Relaxed structures from a DFT study of one NO molecule in hydrogenated amorphous silicon carbonitride (SiCN:H) with 39% H (modelled as Si36N22C28H54)

They can include metastable forms, forms that only their symmetry keeps from distorting, and reference structures, such as a clean host or a free molecule. Many lattices were held, and may come from another functional. Learned potentials proposed many of the starting structures, and made any amorphous part.

A cell of the film with one added NO (28 C, 54 H, 23 N, 1 O and 36 Si atoms, net moment 1 μB), relaxed in r2SCAN+rVV10:
142
Lattice="11.5256 -0.1591 -0.205 -0.1579 11.5632 0.3042 -0.2046 0.3051 11.4798" pbc="T T T"
H 11.471 3.353 0.085
C 0.602 6.885 0.236
H 10.505 8.943 0.241
C 5.925 3.786 0.262
Si 0.426 8.762 0.312
Si 5.962 1.934 0.373
C 5.515 7.554 0.359
H 8.161 1.083 0.515
H 4.937 4.156 0.567
Si 10.809 5.599 0.747
H 5.302 6.533 0.713
H 1.583 6.626 0.651
H 6.667 4.255 0.919
C 11.436 3.843 1.067
N 2.225 2.07 1.54
H 10.621 3.342 1.615
N 5.692 10.333 1.58
N 1.24 9.425 1.722
Si 2.94 9.669 1.706
H 2.55 4.606 1.769
Si 5.604 8.612 1.942
N 5.637 1.451 1.98
H 9.005 6.137 1.987
H 7.855 8.374 2.069
Si 1.515 3.6 2.152
N 10.009 6.212 2.161
H 9.988 9.067 2.177
H 3.587 7.351 2.3
H 5.004 2.159 2.356
N 3.348 11.152 2.578
H 1.484 6.322 2.655
C 3.878 8.336 2.713
Si 2.481 0.871 2.814
H 7.575 5.344 2.807
N 7.099 8.332 2.755
Si 5.083 11.398 2.752
H 0.023 0.501 2.865
H 4.655 4.791 3.069
C 10.462 8.92 3.154
H 6.71 2.741 3.284
Si 0.628 9.733 3.33
H 8.289 0.946 3.412
H 9.048 3.49 3.647
Si 10.272 7.115 3.614
C 0.727 11.601 3.675
H 9.895 9.541 3.845
Si 1.494 5.819 4.047
N 3.334 1.742 4.097
C 1.216 3.928 4.096
C 6.261 2.865 4.269
Si 7.901 5.509 4.251
H 0.728 0.192 4.449
Si 5.259 4.42 4.38
Si 7.605 8.539 4.386
Si 7.632 0.132 4.472
Si 3.123 8.207 4.454
N 1.463 8.767 4.517
C 5.653 11.311 4.476
Si 5.018 1.44 4.637
C 9.047 3.96 4.647
C 8.736 7.101 4.654
C -0.021 6.412 4.949
N 2.868 6.486 4.863
N 8.208 10.133 4.869
Si 10.988 4.399 4.958
N 6.329 5.639 4.986
Si 2.553 2.984 5.158
N 6.208 8.384 5.34
H 9.044 10.14 5.447
Si 7.674 2.878 5.549
C 4.023 4.067 5.692
H 9.077 7.001 5.693
Si 5.416 9.877 5.719
Si 0.718 7.927 5.891
C 3.749 9.21 5.91
N 7.769 1.13 5.95
H 9.989 8.84 6.026
H 2.986 9.981 5.989
Si 6.042 6.882 6.16
H 11.321 3.92 6.324
Si 3.362 5.627 6.326
H 2.345 11.408 6.303
C 4.879 1.393 6.42
C 10.933 8.78 6.556
Si 3.177 0.754 6.95
H 0.989 1.936 6.912
C 2.04 2.259 6.893
Si 5.05 3.166 6.975
N 4.529 6.714 6.975
H -0.209 9.948 6.959
Si 6.45 0.695 7.056
C 6.886 3.648 7.074
H 7.027 4.727 7.107
H 7.118 6.806 7.187
N 1.868 7.778 7.249
Si 3.585 8.123 7.4
C 6.065 10.445 7.363
H 10.706 8.321 7.527
N 2.323 5.038 7.601
H 6.959 9.865 7.632
N 10.073 2.659 7.661
H 7.275 3.247 8.01
H 1.353 7.659 8.119
H 1.887 5.725 8.202
Si 2.552 3.455 8.299
N 4.246 3.096 8.513
N 6.354 1.303 8.696
O 10.056 3.145 8.726
H 9.001 11.404 8.716
Si 4.905 10.291 8.8
N 4.141 8.718 8.941
C 3.454 11.556 8.884
Si 4.646 1.536 9.171
H 0.953 8.924 9.443
H -0.156 10.274 9.63
H 9.725 0.833 9.765
C 8.871 11.6 9.787
Si 7.269 0.469 9.902
H 9.638 5.412 9.983
C 2.009 3.446 10.133
C 0.72 9.785 10.075
H 0.914 3.463 10.228
Si 2.195 10.926 10.231
C 5.988 10.559 10.305
H 9.156 10.69 10.328
H 2.362 4.439 10.468
N 1.646 0.703 10.745
H 5.898 4.425 10.713
H 8.816 6.78 10.747
H 0.451 6.905 10.652
H 2.9 7.263 10.668
Si 3.891 8.369 10.662
H 6.446 9.647 10.69
H 0.647 0.67 10.919
C 9.253 5.79 10.936
C 4.374 1.393 10.977
H 8.442 5.118 11.24
N 7.225 1.497 11.297
Si 2.545 2.036 11.332
H 6.282 7.781 11.334
C 3.273 9.972 11.408
Si 4.743 11.081 11.554

A cell of the film with one added NO (28 C, 54 H, 23 N, 1 O and 36 Si atoms, net moment 1 μB), relaxed in r2SCAN+rVV10:
142
Lattice="11.5256 -0.1591 -0.205 -0.1579 11.5632 0.3042 -0.2046 0.3051 11.4798" pbc="T T T"
H 11.465 3.348 0.091
C 0.596 6.889 0.229
H 10.501 8.95 0.237
C 5.943 3.781 0.255
Si 0.421 8.767 0.306
Si 5.975 1.929 0.363
C 5.507 7.552 0.352
H 8.166 1.06 0.508
H 4.958 4.152 0.57
H 1.576 6.63 0.644
Si 10.807 5.599 0.744
H 5.292 6.532 0.706
H 6.692 4.247 0.907
C 11.437 3.846 1.07
N 2.228 2.073 1.536
H 10.624 3.35 1.625
N 5.692 10.331 1.573
N 1.237 9.43 1.716
Si 2.938 9.672 1.701
H 2.552 4.608 1.766
Si 5.6 8.61 1.935
N 5.648 1.446 1.971
H 9 6.145 1.98
H 7.851 8.376 2.061
Si 1.517 3.603 2.151
N 10.004 6.214 2.155
H 9.984 9.068 2.174
H 5.023 2.16 2.348
H 3.581 7.352 2.294
N 3.348 11.155 2.57
H 1.483 6.321 2.65
C 3.874 8.337 2.707
N 7.096 8.329 2.747
Si 5.084 11.397 2.745
Si 2.481 0.873 2.81
H 7.575 5.339 2.805
H 0.022 0.503 2.859
H 4.652 4.797 3.063
C 10.46 8.92 3.15
H 6.707 2.743 3.277
Si 0.625 9.734 3.325
H 8.284 0.945 3.402
H 9.052 3.49 3.648
Si 10.271 7.114 3.61
C 0.726 11.603 3.669
H 9.894 9.54 3.842
Si 1.49 5.818 4.043
N 3.331 1.742 4.095
C 1.216 3.927 4.093
Si 7.901 5.507 4.248
C 6.255 2.866 4.26
H 0.726 0.194 4.443
Si 5.256 4.423 4.373
Si 3.119 8.208 4.448
Si 7.602 8.538 4.378
Si 7.63 0.133 4.464
N 1.46 8.768 4.512
C 5.651 11.311 4.469
Si 5.015 1.439 4.631
C 9.046 3.959 4.649
C 8.734 7.101 4.649
C -0.024 6.412 4.945
N 2.865 6.487 4.858
N 8.204 10.133 4.86
Si 10.989 4.398 4.968
N 6.327 5.638 4.982
Si 2.55 2.987 5.153
N 6.205 8.385 5.332
H 9.039 10.139 5.441
Si 7.666 2.877 5.537
C 4.021 4.068 5.686
H 9.075 7.004 5.688
Si 5.413 9.877 5.711
N 7.768 1.131 5.941
Si 0.714 7.927 5.885
C 3.746 9.212 5.903
H 9.986 8.841 6.022
H 2.984 9.984 5.981
Si 6.04 6.883 6.154
H 11.327 3.921 6.325
Si 3.361 5.63 6.321
H 2.339 11.411 6.302
C 4.878 1.393 6.414
C 10.931 8.781 6.551
Si 3.176 0.756 6.947
H 0.989 1.939 6.909
C 2.039 2.263 6.894
Si 6.451 0.694 7.049
Si 5.048 3.167 6.966
N 4.528 6.717 6.969
H -0.211 9.949 6.952
C 6.883 3.647 7.065
H 7.026 4.725 7.103
H 7.116 6.809 7.181
N 1.864 7.779 7.243
Si 3.581 8.125 7.393
C 6.063 10.444 7.356
H 10.705 8.323 7.523
N 2.328 5.042 7.601
H 6.956 9.864 7.626
H 7.262 3.238 8.001
O 9.807 2.739 8.064
H 1.35 7.66 8.113
H 1.894 5.73 8.201
Si 2.557 3.462 8.3
N 4.251 3.096 8.507
N 6.358 1.3 8.69
H 9.006 11.485 8.677
Si 4.901 10.29 8.793
N 4.135 8.719 8.935
C 3.454 11.559 8.88
N 10.306 3.112 9.049
Si 4.651 1.535 9.165
H 0.952 8.933 9.438
H -0.16 10.281 9.625
H 9.747 0.716 9.843
C 8.863 11.555 9.762
Si 7.272 0.456 9.892
H 9.651 5.46 9.968
C 2.046 3.468 10.144
C 0.717 9.793 10.07
H 9.095 10.575 10.195
Si 2.192 10.933 10.226
H 0.958 3.536 10.274
C 5.983 10.554 10.298
H 2.451 4.445 10.465
H 0.444 6.908 10.646
N 1.648 0.718 10.733
H 5.907 4.423 10.706
H 2.891 7.268 10.662
Si 3.883 8.372 10.655
H 6.44 9.641 10.68
H 8.764 6.755 10.783
H 0.655 0.675 10.936
C 9.248 5.782 10.935
C 4.382 1.393 10.972
H 8.471 5.062 11.218
N 7.239 1.491 11.283
Si 2.557 2.042 11.331
H 6.273 7.777 11.326
C 3.268 9.976 11.403
Si 4.742 11.08 11.548

A cell of the film with one added NO (28 C, 54 H, 23 N, 1 O and 36 Si atoms, net moment 1 μB), relaxed in r2SCAN+rVV10:
142
Lattice="11.5256 -0.1591 -0.205 -0.1579 11.5632 0.3042 -0.2046 0.3051 11.4798" pbc="T T T"
C 5.918 3.788 0.239
C 0.599 6.903 0.241
H 10.503 8.973 0.229
N 10.636 0.801 0.338
H -0.031 3.54 0.298
Si 0.424 8.78 0.31
Si 5.953 1.938 0.354
C 5.522 7.555 0.354
H 4.928 4.159 0.541
H 8.067 0.988 0.565
H 5.312 6.534 0.709
H 1.579 6.649 0.659
Si 10.812 5.61 0.753
H 6.658 4.256 0.899
O 10.098 0.152 1.146
C 11.448 3.864 1.077
N 2.181 2.046 1.54
H 10.622 3.36 1.606
N 5.697 10.336 1.573
N 1.238 9.445 1.721
Si 2.942 9.674 1.702
H 2.57 4.574 1.796
Si 5.606 8.614 1.937
N 5.652 1.453 1.966
H 8.998 6.172 1.974
H 7.858 8.405 2.066
Si 1.51 3.592 2.17
N 10.001 6.221 2.159
H 10.011 9.041 2.159
H 3.588 7.352 2.288
H 5.042 2.17 2.36
N 3.354 11.156 2.573
H 1.481 6.304 2.657
C 3.878 8.335 2.706
Si 5.089 11.404 2.744
Si 2.483 0.865 2.822
H 7.574 5.344 2.806
N 7.102 8.339 2.751
H 4.654 4.799 3.068
C 10.463 8.916 3.149
H 0.02 0.538 3.181
H 6.715 2.749 3.28
Si 0.629 9.731 3.336
H 8.289 0.956 3.415
H 9.051 3.492 3.649
Si 10.272 7.113 3.619
H 9.878 9.547 3.813
C 0.779 11.576 3.778
N 3.343 1.754 4.087
C 1.209 3.918 4.111
Si 1.488 5.809 4.053
Si 7.901 5.51 4.25
C 6.259 2.87 4.262
Si 5.257 4.424 4.378
Si 3.124 8.196 4.447
Si 7.606 8.543 4.383
Si 7.634 0.138 4.471
N 1.463 8.746 4.507
C 5.655 11.317 4.47
Si 5.02 1.445 4.632
C 9.044 3.961 4.65
C 8.734 7.103 4.656
N 2.868 6.478 4.86
N 8.21 10.138 4.863
H 0.811 11.62 4.878
Si 10.981 4.39 4.988
N 6.328 5.641 4.985
C -0.025 6.403 4.955
Si 2.555 2.984 5.159
N 6.208 8.389 5.335
H 9.057 10.148 5.426
Si 7.666 2.881 5.541
C 4.026 4.066 5.693
H 9.072 7.005 5.695
Si 5.412 9.88 5.71
N 7.769 1.136 5.949
Si 0.719 7.919 5.887
C 3.748 9.207 5.901
H 9.997 8.848 6.013
H 2.981 9.974 5.978
Si 6.042 6.886 6.156
Si 3.364 5.626 6.326
H 2.361 11.404 6.299
C 4.879 1.397 6.414
H 11.284 3.909 6.357
C 10.938 8.781 6.547
Si 3.183 0.753 6.947
H 0.99 1.93 6.9
C 2.04 2.253 6.89
Si 5.051 3.168 6.978
N 4.53 6.715 6.971
H -0.198 9.947 6.951
Si 6.447 0.7 7.051
C 6.89 3.65 7.073
H 7.028 4.729 7.104
H 7.118 6.813 7.184
N 1.869 7.775 7.246
Si 3.586 8.122 7.395
C 6.065 10.448 7.354
H 10.705 8.325 7.518
N 2.323 5.037 7.598
H 6.959 9.865 7.616
H 7.29 3.247 8.004
H 1.355 7.665 8.117
H 1.869 5.723 8.186
Si 2.543 3.454 8.296
N 4.237 3.096 8.512
H 8.844 11.205 8.646
N 6.335 1.31 8.691
Si 4.91 10.288 8.794
N 4.144 8.716 8.936
C 3.459 11.549 8.876
Si 4.633 1.535 9.168
H 9.618 1.005 9.288
H 0.954 8.909 9.448
H -0.146 10.27 9.612
C 8.844 11.663 9.643
Si 7.264 0.479 9.88
H 9.669 5.339 10.001
C 1.984 3.437 10.128
C 0.726 9.781 10.066
H 0.887 3.423 10.208
Si 2.202 10.918 10.218
C 5.995 10.56 10.297
H 9.32 10.948 10.324
H 2.305 4.438 10.469
N 1.651 0.694 10.719
H 5.893 4.427 10.691
H 8.835 6.739 10.688
H 0.452 6.92 10.658
H 2.906 7.26 10.666
Si 3.896 8.367 10.658
H 6.454 9.65 10.685
H 0.651 0.666 10.889
C 9.269 5.761 10.931
C 4.361 1.393 10.974
N 7.221 1.496 11.284
Si 2.53 2.026 11.327
H 8.455 5.103 11.256
H 6.289 7.785 11.33
C 3.277 9.97 11.403
Si 4.746 11.082 11.547

A cell of the film with one added NO (28 C, 54 H, 23 N, 1 O and 36 Si atoms, net moment 1 μB), relaxed in r2SCAN+rVV10:
142
Lattice="11.5256 -0.1591 -0.205 -0.1579 11.5632 0.3042 -0.2046 0.3051 11.4798" pbc="T T T"
C 5.924 3.785 0.239
C 0.598 6.905 0.242
H 10.502 8.974 0.229
H -0.024 3.544 0.295
Si 0.422 8.781 0.309
O 10.68 0.829 0.37
Si 5.957 1.935 0.354
C 5.517 7.553 0.355
H 4.934 4.157 0.54
H 8.082 1.006 0.561
H 5.305 6.532 0.709
H 1.579 6.651 0.659
Si 10.814 5.61 0.755
H 6.665 4.252 0.898
N 10.126 0.15 1.142
C -0.073 4.024 1.28
N 2.196 2.055 1.541
H 10.629 3.357 1.602
N 5.696 10.333 1.575
N 1.237 9.445 1.721
Si 2.941 9.675 1.703
H 2.572 4.585 1.799
Si 5.603 8.611 1.938
N 5.657 1.45 1.966
H 8.999 6.163 1.978
H 7.854 8.395 2.066
Si 1.515 3.597 2.169
N 10.003 6.215 2.163
H 10.011 9.034 2.159
H 3.583 7.353 2.29
H 5.046 2.168 2.358
N 3.354 11.157 2.573
H 1.477 6.307 2.659
C 3.875 8.336 2.707
Si 5.091 11.402 2.745
Si 2.485 0.869 2.82
H 7.573 5.342 2.808
N 7.099 8.332 2.751
H 0.017 0.541 3.133
H 4.652 4.797 3.069
C 10.463 8.911 3.149
H 6.714 2.748 3.282
Si 0.626 9.729 3.335
H 8.289 0.956 3.417
H 9.05 3.491 3.65
Si 10.271 7.11 3.622
H 9.875 9.543 3.81
C 0.771 11.58 3.76
N 3.34 1.752 4.091
C 1.21 3.919 4.111
Si 1.486 5.81 4.054
C 6.257 2.869 4.263
Si 7.9 5.509 4.251
Si 5.256 4.424 4.379
Si 3.122 8.198 4.449
Si 7.605 8.541 4.383
Si 7.634 0.137 4.471
N 1.461 8.75 4.51
C 5.654 11.316 4.471
Si 5.019 1.444 4.634
C 9.043 3.959 4.652
C 8.733 7.102 4.657
N 2.866 6.48 4.861
N 8.209 10.137 4.862
H 0.768 11.644 4.859
Si 10.981 4.39 4.989
N 6.327 5.64 4.987
C -0.026 6.402 4.959
Si 2.554 2.984 5.16
N 6.206 8.388 5.335
H 9.06 10.147 5.418
Si 7.665 2.879 5.542
C 4.025 4.066 5.694
H 9.07 7.004 5.697
Si 5.411 9.88 5.711
Si 0.717 7.92 5.89
C 3.747 9.207 5.903
N 7.768 1.135 5.951
H 9.993 8.847 6.018
H 2.98 9.975 5.98
Si 6.041 6.885 6.157
Si 3.363 5.626 6.326
H 2.357 11.405 6.3
C 4.878 1.396 6.415
H 11.285 3.906 6.357
C 10.935 8.781 6.551
Si 3.182 0.753 6.947
H 0.989 1.931 6.903
C 2.039 2.253 6.892
Si 5.051 3.167 6.979
N 4.529 6.715 6.972
H -0.202 9.947 6.955
Si 6.447 0.698 7.052
C 6.889 3.649 7.074
H 7.028 4.728 7.105
H 7.116 6.813 7.185
N 1.867 7.776 7.247
Si 3.584 8.123 7.396
C 6.064 10.446 7.355
H 10.703 8.323 7.521
N 2.323 5.037 7.599
H 6.958 9.864 7.617
H 7.289 3.245 8.005
H 1.354 7.665 8.119
H 1.87 5.723 8.188
Si 2.545 3.454 8.297
N 4.238 3.096 8.513
H 8.833 11.188 8.645
N 6.336 1.308 8.692
Si 4.909 10.288 8.795
N 4.142 8.716 8.937
C 3.458 11.549 8.877
Si 4.634 1.533 9.169
H 9.62 0.992 9.273
H 0.953 8.913 9.447
H -0.147 10.272 9.612
C 8.843 11.653 9.638
Si 7.267 0.475 9.88
H 9.668 5.342 10.002
C 1.987 3.438 10.129
C 0.725 9.784 10.066
H 0.889 3.427 10.21
Si 2.202 10.92 10.22
C 5.995 10.559 10.298
H 9.322 10.944 10.323
H 2.309 4.438 10.47
N 1.65 0.696 10.723
H 5.9 4.423 10.69
H 8.836 6.742 10.692
H 0.45 6.921 10.659
H 2.901 7.262 10.665
Si 3.892 8.367 10.658
H 6.453 9.647 10.685
H 0.646 0.681 10.852
C 9.27 5.763 10.934
C 4.363 1.391 10.975
N 7.226 1.495 11.282
Si 2.533 2.028 11.329
H 8.454 5.106 11.258
H 6.284 7.782 11.331
C 3.276 9.971 11.404
Si 4.746 11.081 11.548

A cell of the film with one added NO (28 C, 54 H, 23 N, 1 O and 36 Si atoms, net moment 1 μB), relaxed in r2SCAN+rVV10:
142
Lattice="11.5256 -0.1591 -0.205 -0.1579 11.5632 0.3042 -0.2046 0.3051 11.4798" pbc="T T T"
C 0.504 6.877 0.213
H 10.519 9.021 0.249
H -0.025 3.506 0.339
C 5.884 3.811 0.292
Si 0.425 8.763 0.324
Si 5.938 1.96 0.399
C 5.52 7.568 0.374
H 8.147 1.132 0.535
H 4.893 4.171 0.601
H 1.499 6.586 0.576
H 5.314 6.545 0.726
Si 10.761 5.555 0.779
H 6.626 4.288 0.944
C -0.062 3.995 1.322
N 2.23 2.072 1.564
N 5.694 10.347 1.598
H 10.659 3.317 1.665
N 1.25 9.402 1.734
Si 2.949 9.668 1.723
H 2.578 4.604 1.82
N 5.615 1.463 2.003
H 8.973 6.175 2.001
Si 5.611 8.624 1.959
H 7.861 8.426 2.086
Si 1.536 3.601 2.195
N 9.978 6.198 2.185
H 9.999 9.043 2.168
H 3.602 7.351 2.318
H 4.975 2.164 2.38
N 3.345 11.149 2.601
H 1.479 6.317 2.669
C 3.888 8.338 2.73
Si 2.479 0.869 2.835
H 7.56 5.348 2.833
N 7.107 8.35 2.771
Si 5.08 11.406 2.773
H 0.021 0.493 2.865
H 4.651 4.809 3.094
C 10.461 8.91 3.153
H 6.7 2.752 3.3
Si 0.628 9.722 3.338
H 8.286 0.958 3.433
Si 10.265 7.109 3.632
H 9.047 3.501 3.668
C 0.722 11.593 3.679
H 9.884 9.539 3.829
N 3.327 1.744 4.119
C 1.218 3.93 4.132
Si 1.49 5.82 4.068
C 6.252 2.875 4.286
Si 7.896 5.516 4.274
Si 5.254 4.431 4.402
Si 7.607 8.549 4.406
Si 7.632 0.142 4.493
H 0.713 0.179 4.453
Si 3.126 8.21 4.47
N 1.466 8.766 4.527
C 5.653 11.32 4.496
Si 5.013 1.448 4.656
C 9.041 3.967 4.671
C 8.733 7.108 4.678
N 2.866 6.491 4.88
N 8.213 10.144 4.884
Si 10.982 4.4 5.004
N 6.325 5.647 5.013
C -0.025 6.413 4.968
Si 2.551 2.989 5.183
N 6.209 8.395 5.359
H 9.053 10.151 5.456
Si 7.662 2.887 5.561
C 4.021 4.074 5.716
H 9.072 7.009 5.717
Si 5.415 9.886 5.738
Si 0.719 7.933 5.902
C 3.749 9.218 5.926
N 7.766 1.142 5.971
H 9.992 8.848 6.04
H 2.985 9.988 6.001
Si 6.041 6.893 6.182
Si 3.36 5.636 6.346
H 2.339 11.413 6.324
C 4.873 1.402 6.438
H 11.287 3.92 6.373
C 10.943 8.799 6.557
H 0.984 1.942 6.926
C 2.035 2.264 6.915
H -0.198 9.97 6.938
Si 3.174 0.76 6.969
Si 5.048 3.175 7
N 4.526 6.724 6.995
Si 6.445 0.708 7.075
C 6.887 3.655 7.094
H 7.026 4.734 7.125
H 7.114 6.819 7.212
N 1.868 7.787 7.264
Si 3.584 8.133 7.419
C 6.066 10.456 7.382
H 10.729 8.357 7.537
N 2.319 5.048 7.619
H 6.963 9.879 7.648
H 7.287 3.254 8.026
H 1.349 7.663 8.131
H 1.869 5.733 8.211
Si 2.541 3.465 8.317
N 4.235 3.108 8.534
N 6.331 1.321 8.712
Si 4.91 10.304 8.822
H 9.009 11.216 8.853
C 3.45 11.563 8.903
N 4.145 8.729 8.961
H 9.501 1.257 9.229
Si 4.631 1.547 9.191
O 8.926 8.502 9.341
C 9.049 0.28 9.439
H 0.983 8.916 9.46
H -0.146 10.25 9.63
Si 7.269 0.519 9.918
H 9.582 5.295 10.037
C 1.985 3.446 10.148
C 0.732 9.775 10.088
H 0.889 3.447 10.232
C 6.002 10.591 10.324
Si 2.196 10.931 10.25
N 8.585 8.748 10.434
H 2.318 4.443 10.49
H 0.305 6.927 10.62
H 9.448 11.37 10.562
H 5.851 4.45 10.742
H 2.891 7.283 10.7
Si 3.893 8.382 10.682
H 6.438 9.684 10.741
N 1.638 0.701 10.768
H 0.631 0.693 10.891
H 8.464 6.332 10.931
C 4.361 1.408 10.998
C 9.18 5.511 11.034
N 7.205 1.535 11.322
H 8.621 4.621 11.35
H 6.287 7.803 11.349
Si 2.533 2.04 11.353
C 3.282 9.986 11.425
Si 4.746 11.104 11.573

A cell of the film with one added NO (28 C, 54 H, 23 N, 1 O and 36 Si atoms, net moment 1 μB), relaxed in r2SCAN+rVV10:
142
Lattice="11.5256 -0.1591 -0.205 -0.1579 11.5632 0.3042 -0.2046 0.3051 11.4798" pbc="T T T"
C 0.617 6.822 0.231
H 10.54 8.882 0.191
Si 5.936 1.946 0.34
H -0.05 3.445 0.287
C 5.835 3.797 0.27
C 5.541 7.532 0.335
Si 0.454 8.702 0.292
H 8.164 1.224 0.422
H 4.847 4.137 0.609
H 1.596 6.549 0.64
Si 10.815 5.542 0.74
H 5.348 6.501 0.669
O 8.592 10.141 0.793
H 6.584 4.274 0.915
C 11.434 3.786 1.058
N 2.218 2.032 1.525
H 10.619 3.288 1.61
N 5.708 10.301 1.574
N 1.26 9.38 1.702
Si 2.955 9.64 1.69
N 8.18 10.71 1.738
H 2.542 4.566 1.771
N 5.663 1.424 1.949
Si 5.608 8.562 1.932
H 9.026 5.939 2.05
H 7.832 8.103 2.084
H 10.089 8.889 2.079
Si 1.509 3.558 2.151
N 10.022 6.138 2.163
H 3.589 7.323 2.279
H 5.061 2.139 2.359
N 3.364 11.123 2.559
H 1.472 6.287 2.655
C 3.884 8.306 2.696
Si 5.097 11.38 2.74
H 0.029 0.451 2.831
Si 2.484 0.834 2.795
H 7.578 5.312 2.808
N 7.077 8.232 2.76
H 4.646 4.778 3.062
C 10.479 8.842 3.098
H 6.712 2.722 3.273
Si 0.635 9.682 3.31
H 8.32 0.951 3.446
H 9.047 3.463 3.649
Si 10.282 7.057 3.611
C 0.73 11.552 3.648
H 9.832 9.489 3.687
Si 1.489 5.781 4.046
N 3.328 1.711 4.078
C 1.209 3.89 4.094
C 6.251 2.844 4.253
Si 7.898 5.479 4.256
H 0.724 0.147 4.421
Si 5.251 4.4 4.37
Si 3.129 8.172 4.44
Si 7.609 8.504 4.376
Si 7.647 0.111 4.47
N 1.47 8.728 4.503
C 5.666 11.29 4.462
Si 5.011 1.416 4.62
C 8.743 7.067 4.648
C 9.04 3.931 4.651
N 2.871 6.454 4.85
N 8.215 10.104 4.846
Si 10.985 4.359 4.983
N 6.323 5.615 4.98
C -0.016 6.371 4.963
Si 2.548 2.952 5.145
N 6.218 8.365 5.341
H 9.114 10.123 5.32
Si 7.658 2.852 5.535
C 4.017 4.039 5.682
H 9.087 6.975 5.686
Si 5.419 9.855 5.707
N 7.761 1.112 5.948
Si 0.724 7.897 5.882
C 3.755 9.182 5.893
H 10 8.831 6.006
H 2.988 9.95 5.969
Si 6.043 6.859 6.154
H 11.288 3.864 6.347
Si 3.36 5.601 6.317
H 2.334 11.372 6.29
C 4.862 1.367 6.397
C 10.942 8.761 6.538
Si 3.168 0.721 6.933
H 0.977 1.903 6.884
C 2.028 2.224 6.876
H -0.192 9.925 6.944
Si 6.433 0.678 7.033
Si 5.04 3.138 6.967
N 4.529 6.687 6.967
C 6.878 3.625 7.063
H 7.013 4.704 7.09
H 7.119 6.777 7.18
N 1.878 7.757 7.24
C 6.068 10.427 7.347
Si 3.595 8.102 7.39
H 10.707 8.303 7.508
N 2.311 5.012 7.582
H 6.969 9.857 7.609
H 7.277 3.229 7.998
H 1.362 7.63 8.109
H 1.854 5.697 8.169
Si 2.529 3.428 8.279
N 4.221 3.074 8.497
N 6.306 1.299 8.657
H 9.402 1.25 8.839
Si 4.923 10.279 8.792
H 8.948 11.11 8.771
N 4.165 8.7 8.929
C 3.451 11.526 8.869
Si 4.619 1.514 9.153
C 9.034 0.305 9.256
H 1.022 8.861 9.434
H -0.122 10.183 9.603
Si 7.282 0.527 9.845
H 9.645 5.289 9.992
C 1.974 3.402 10.111
C 0.761 9.718 10.059
H 0.878 3.393 10.196
Si 2.209 10.888 10.217
C 6.033 10.577 10.289
H 9.537 11.563 10.377
H 2.3 4.401 10.454
H 0.456 6.84 10.646
Si 3.914 8.346 10.646
N 1.643 0.655 10.734
H 5.774 4.457 10.723
H 8.848 6.708 10.688
H 2.919 7.244 10.659
H 6.506 9.666 10.662
H 0.64 0.623 10.887
C 9.262 5.719 10.925
C 4.361 1.371 10.962
N 7.214 1.589 11.213
Si 2.529 1.999 11.317
H 8.434 5.08 11.255
H 6.312 7.792 11.314
C 3.304 9.95 11.395
Si 4.767 11.068 11.536
